Relaxed crystal structures

SrZnAsF (P4/nmm), relaxed in HSE06:
{"group": "P4/nmm", "origin": 2, "cell": {"a": 4.117, "c": 9.169}, "sites": [["Sr", "2c", 0.25, 0.25, 0.3477], ["Zn", "2a", 0.75, 0.25, 0], ["As", "2c", 0.25, 0.25, 0.8317], ["F", "2b", 0.75, 0.25, 0.5]]}

BaZnPF (P4/nmm), relaxed in HSE06:
{"group": "P4/nmm", "origin": 2, "cell": {"a": 4.155, "c": 9.508}, "sites": [["Ba", "2c", 0.25, 0.25, 0.3321], ["Zn", "2a", 0.75, 0.25, 0], ["P", "2c", 0.25, 0.25, 0.8519], ["F", "2b", 0.75, 0.25, 0.5]]}

AgZn2InTe4 (I-42m), relaxed in HSE06:
{"group": "I-42m", "cell": {"a": 6.327, "c": 12.588}, "sites": [["Ag", "2a", 0, 0, 0], ["Zn", "4d", 0, 0.5, 0.25], ["In", "2b", 0, 0, 0.5], ["Te", "8i", 0.249, 0.249, 0.1327]]}

AgZn2InTe4 (I-4), relaxed in HSE06:
{"group": "I-4", "cell": {"a": 6.314, "c": 12.609}, "sites": [["Ag", "2a", 0, 0, 0], ["Zn", "2b", 0, 0, 0.5], ["Zn", "2c", 0, 0.5, 0.25], ["In", "2d", 0, 0.5, 0.75], ["Te", "8g", 0.249, 0.2677, 0.1235]]}
